Relaxed structures: Cmcm SnSe(010) on P42/mnm SnO2(100)

5 cells of SnSe(010) on 6 of SnO2(100), with [10-2] along [010]; the film is strained by +1.2% and +0.3% in the plane and −0.1% along its normal. The learned potential PET-MAD placed the film on the substrate, for up to three pairs of terminations. DFT then relaxed up to 6 Å on each side of the interface, with the rest of the substrate held and the rest of the film rigid, and the same atoms of each slab alone.

The interface (96 O, 40 Se and 88 Sn atoms), relaxed in r2SCAN+rVV10:
224
Lattice="0 9.5039 0 -9.6145 0 0 0 0 56" pbc="T T F"
O -6.41 1.725 7.013
O -3.206 1.725 7.013
O -0.001 1.725 7.013
O -6.41 6.477 7.013
O -3.206 6.477 7.013
O -0.001 6.477 7.013
Sn -8.013 2.321 8.047
Sn -4.808 2.321 8.047
Sn -1.603 2.321 8.047
Sn -8.013 7.073 8.047
Sn -4.808 7.073 8.047
Sn -1.603 7.073 8.047
O -6.41 3.425 8.906
O -3.205 3.425 8.906
O 0 3.425 8.906
O -6.41 8.177 8.906
O -3.205 8.177 8.906
O 0 8.177 8.906
O -8.013 0.973 9.564
O -4.809 0.973 9.564
O -1.604 0.973 9.564
O -8.013 5.725 9.564
O -4.809 5.725 9.564
O -1.604 5.725 9.564
Sn -6.411 0.005 10.449
Sn -3.206 0.005 10.449
Sn -0.001 0.005 10.449
Sn -6.411 4.757 10.449
Sn -3.206 4.757 10.449
Sn -0.001 4.757 10.449
O -8.013 3.822 11.357
O -4.809 3.822 11.357
O -1.604 3.822 11.357
O -8.013 8.574 11.357
O -4.809 8.574 11.357
O -1.604 8.574 11.357
O -6.41 1.451 11.908
O -3.205 1.451 11.908
O 0 1.451 11.908
O -6.41 6.203 11.908
O -3.205 6.203 11.908
O 0 6.203 11.908
Sn -8.012 2.376 12.821
Sn -4.807 2.376 12.821
Sn -1.602 2.376 12.821
Sn -8.012 7.128 12.821
Sn -4.807 7.128 12.821
Sn -1.602 7.128 12.821
O -6.41 3.3 13.744
O -3.205 3.3 13.744
O 0 3.3 13.744
O -6.41 8.052 13.744
O -3.205 8.052 13.744
O 0 8.052 13.744
O -8.012 0.923 14.273
O -4.807 0.923 14.273
O -1.602 0.923 14.273
O -8.012 5.676 14.273
O -4.807 5.676 14.273
O -1.602 5.676 14.273
Sn -6.41 0 15.197
Sn -3.205 0 15.197
Sn 0 0 15.197
Sn -6.41 4.752 15.197
Sn -3.205 4.752 15.197
Sn 0 4.752 15.197
O -8.012 3.828 16.12
O -4.807 3.828 16.12
O -1.602 3.828 16.12
O -8.012 8.58 16.12
O -4.807 8.58 16.12
O -1.602 8.58 16.12
O -6.41 1.452 16.649
O -3.205 1.452 16.649
O 0 1.452 16.649
O -6.41 6.204 16.649
O -3.205 6.204 16.649
O 0 6.204 16.649
Sn -8.012 2.376 17.573
Sn -4.807 2.376 17.573
Sn -1.602 2.376 17.573
Sn -8.012 7.128 17.573
Sn -4.807 7.128 17.573
Sn -1.602 7.128 17.573
O -6.41 3.3 18.496
O -3.205 3.3 18.496
O 0 3.3 18.496
O -6.41 8.052 18.496
O -3.205 8.052 18.496
O 0 8.052 18.496
O -8.012 0.923 19.025
O -4.807 0.923 19.025
O -1.602 0.923 19.025
O -8.012 5.676 19.025
O -4.807 5.676 19.025
O -1.602 5.676 19.025
Sn -6.41 0 19.949
Sn -3.205 0 19.949
Sn 0 0 19.949
Sn -6.41 4.752 19.949
Sn -3.205 4.752 19.949
Sn 0 4.752 19.949
O -8.012 3.827 20.864
O -4.805 3.823 20.864
O -1.602 3.825 20.862
O -8.011 8.574 20.87
O -4.807 8.577 20.868
O -1.604 8.574 20.866
O -6.41 1.438 21.421
O -3.199 1.43 21.428
O 0 1.432 21.429
O -9.612 6.182 21.429
O -6.411 6.185 21.431
O -3.21 6.185 21.428
Sn -8.009 2.388 22.315
Sn -4.804 2.378 22.315
Sn -1.598 2.384 22.312
Sn -8.011 7.128 22.327
Sn -4.814 7.135 22.318
Sn -1.605 7.124 22.313
O -3.195 3.348 23.207
O -6.399 3.352 23.205
O -0.002 3.353 23.214
O -6.412 8.097 23.239
O -3.211 8.093 23.221
O -0.007 8.098 23.198
O -4.816 1.035 23.863
O -8.026 1.065 23.869
O -1.611 1.079 23.902
O -7.999 5.819 23.908
O -4.8 5.835 23.896
O -1.585 5.802 23.88
Sn -9.588 4.695 24.72
Sn -6.382 4.688 24.721
Sn -3.188 4.721 24.686
Sn -6.443 9.472 24.719
Sn -3.213 9.459 24.696
Sn -0.021 9.451 24.687
O -7.987 3.974 25.701
O -4.753 4.013 25.7
O -1.619 8.731 25.694
O -8.056 8.823 25.746
O -1.595 4.1 25.794
O -4.821 8.941 25.848
Sn -0.399 7.505 28.086
Sn -7.972 1.732 28.248
Sn -2.197 3.608 28.294
Sn -6.184 5.416 28.258
Se -3.031 6.362 28.313
Sn -4.248 9.203 28.294
Se -1.045 0.694 28.485
Se -4.942 2.539 28.47
Se -8.824 4.404 28.625
Se -6.822 8.232 28.581
Se -5.848 5.367 30.94
Se -0.133 7.31 30.86
Se -7.783 1.581 30.978
Se -2.052 3.512 31.116
Sn -3.221 6.429 31.07
Se -3.928 9.185 31.115
Sn -1.307 0.743 31.198
Sn -5.133 2.572 31.157
Sn -7.106 8.338 31.245
Sn -9.061 4.574 31.292
Sn -5.818 0.591 34.167
Sn -0.049 2.491 34.167
Sn -3.895 4.392 34.167
Sn -7.741 6.293 34.167
Sn -1.972 8.194 34.167
Se -2.932 1.54 34.396
Se -6.778 3.441 34.396
Se -1.009 5.342 34.396
Se -4.855 7.242 34.396
Se -8.7 9.143 34.396
Se -5.816 0.59 36.863
Se -0.047 2.491 36.863
Se -3.893 4.391 36.863
Se -7.739 6.292 36.863
Se -1.97 8.193 36.863
Sn -2.936 1.541 37.093
Sn -6.782 3.442 37.093
Sn -1.013 5.343 37.093
Sn -4.859 7.243 37.093
Sn -8.705 9.144 37.093
Sn -7.741 1.541 40.03
Sn -1.972 3.442 40.03
Sn -5.818 5.343 40.03
Sn -0.049 7.243 40.03
Sn -3.895 9.144 40.03
Se -1.009 0.59 40.259
Se -4.855 2.49 40.259
Se -8.7 4.391 40.259
Se -2.932 6.292 40.259
Se -6.778 8.193 40.259
Se -7.739 1.54 42.726
Se -1.97 3.441 42.726
Se -5.816 5.342 42.726
Se -0.047 7.243 42.726
Se -3.893 9.143 42.726
Sn -1.013 0.591 42.956
Sn -4.859 2.491 42.956
Sn -8.705 4.392 42.956
Sn -2.936 6.293 42.956
Sn -6.782 8.194 42.956
Sn -6.261 0.715 45.926
Sn -0.492 2.615 45.926
Sn -4.338 4.516 45.926
Sn -8.184 6.417 45.926
Sn -2.415 8.318 45.926
Se -3.102 1.562 46.169
Se -6.947 3.463 46.169
Se -1.179 5.364 46.169
Se -5.025 7.265 46.169
Se -8.87 9.165 46.169
Se -5.973 0.608 48.62
Se -0.205 2.509 48.62
Se -4.05 4.409 48.62
Se -7.896 6.31 48.62
Se -2.127 8.211 48.62
Sn -3.339 1.65 48.871
Sn -7.184 3.551 48.871
Sn -1.416 5.452 48.871
Sn -5.262 7.352 48.871
Sn -9.107 9.253 48.871

The strained slab of Cmcm SnSe(010) alone (40 Se and 40 Sn atoms), relaxed in r2SCAN+rVV10:
80
Lattice="0 9.5039 0 -9.6145 0 0 0 0 34.56" pbc="T T F"
Sn -7.806 1.847 6.999
Sn -2.037 3.748 6.999
Sn -5.883 5.649 6.999
Sn -0.114 7.549 6.999
Sn -3.96 9.45 6.999
Se -0.829 0.813 7.23
Se -4.675 2.714 7.23
Se -8.521 4.615 7.23
Se -2.752 6.515 7.23
Se -6.598 8.416 7.23
Se -7.562 1.767 9.692
Se -1.793 3.668 9.692
Se -5.639 5.569 9.692
Se -9.485 7.47 9.692
Se -3.716 9.37 9.692
Sn -1.092 0.909 9.934
Sn -4.938 2.81 9.935
Sn -8.783 4.71 9.934
Sn -3.015 6.611 9.935
Sn -6.86 8.512 9.934
Sn -5.495 0.793 12.883
Sn -9.341 2.694 12.883
Sn -3.572 4.595 12.883
Sn -7.418 6.495 12.883
Sn -1.649 8.396 12.883
Se -2.609 1.742 13.112
Se -6.455 3.643 13.112
Se -0.686 5.544 13.112
Se -4.532 7.445 13.112
Se -8.378 9.346 13.112
Se -5.493 0.792 15.58
Se -9.339 2.693 15.58
Se -3.57 4.594 15.58
Se -7.416 6.494 15.58
Se -1.647 8.395 15.58
Sn -2.613 1.743 15.809
Sn -6.459 3.644 15.809
Sn -0.69 5.545 15.809
Sn -4.536 7.446 15.809
Sn -8.382 9.347 15.809
Sn -7.418 1.743 18.746
Sn -1.649 3.644 18.746
Sn -5.495 5.545 18.746
Sn -9.341 7.446 18.746
Sn -3.572 9.347 18.746
Se -0.686 0.792 18.975
Se -4.532 2.693 18.975
Se -8.378 4.594 18.975
Se -2.609 6.494 18.975
Se -6.455 8.395 18.975
Se -7.416 1.743 21.443
Se -1.647 3.643 21.443
Se -5.493 5.544 21.443
Se -9.339 7.445 21.443
Se -3.57 9.346 21.443
Sn -0.69 0.793 21.672
Sn -4.536 2.694 21.672
Sn -8.382 4.595 21.672
Sn -2.613 6.495 21.672
Sn -6.459 8.396 21.672
Sn -5.938 0.917 24.643
Sn -0.169 2.818 24.643
Sn -4.015 4.718 24.643
Sn -7.861 6.619 24.643
Sn -2.092 8.52 24.643
Se -2.779 1.765 24.885
Se -6.625 3.665 24.885
Se -0.856 5.566 24.885
Se -4.702 7.467 24.885
Se -8.548 9.368 24.885
Se -5.65 0.81 27.337
Se -9.496 2.711 27.337
Se -3.728 4.612 27.337
Se -7.573 6.512 27.337
Se -1.805 8.413 27.337
Sn -3.016 1.852 27.588
Sn -6.862 3.753 27.588
Sn -1.093 5.654 27.588
Sn -4.939 7.555 27.588
Sn -8.785 9.456 27.588
